Relaxed structures from a DFT study of a free-standing (0001) film of 6 cation layers cut from layered hexagonal (P63/mmc) GaN; indexed on a 3.3 × 3.3 × 4.7 Å cell, bare

They can include metastable forms, forms that only their symmetry keeps from distorting, and reference structures, such as a clean host or a free molecule. Many lattices were held, and may come from another functional. Learned potentials proposed many of the starting structures, and made any amorphous part.

A film (6 Ga and 6 N atoms), relaxed in r2SCAN+rVV10:
12
Lattice="3.3141 0 0 1.657 2.8701 0 0 0 25.7" pbc="T T F"
N 3.316 1.903 7.013
Ga 1.659 0.946 7.064
N 1.659 0.948 9.334
Ga 3.316 1.905 9.316
Ga 1.66 0.953 11.683
N 3.317 1.909 11.679
N 1.661 0.957 14.021
Ga 3.318 1.914 14.017
Ga 1.661 0.962 16.384
N 3.318 1.919 16.367
Ga 3.318 1.92 18.636
N 1.661 0.963 18.687
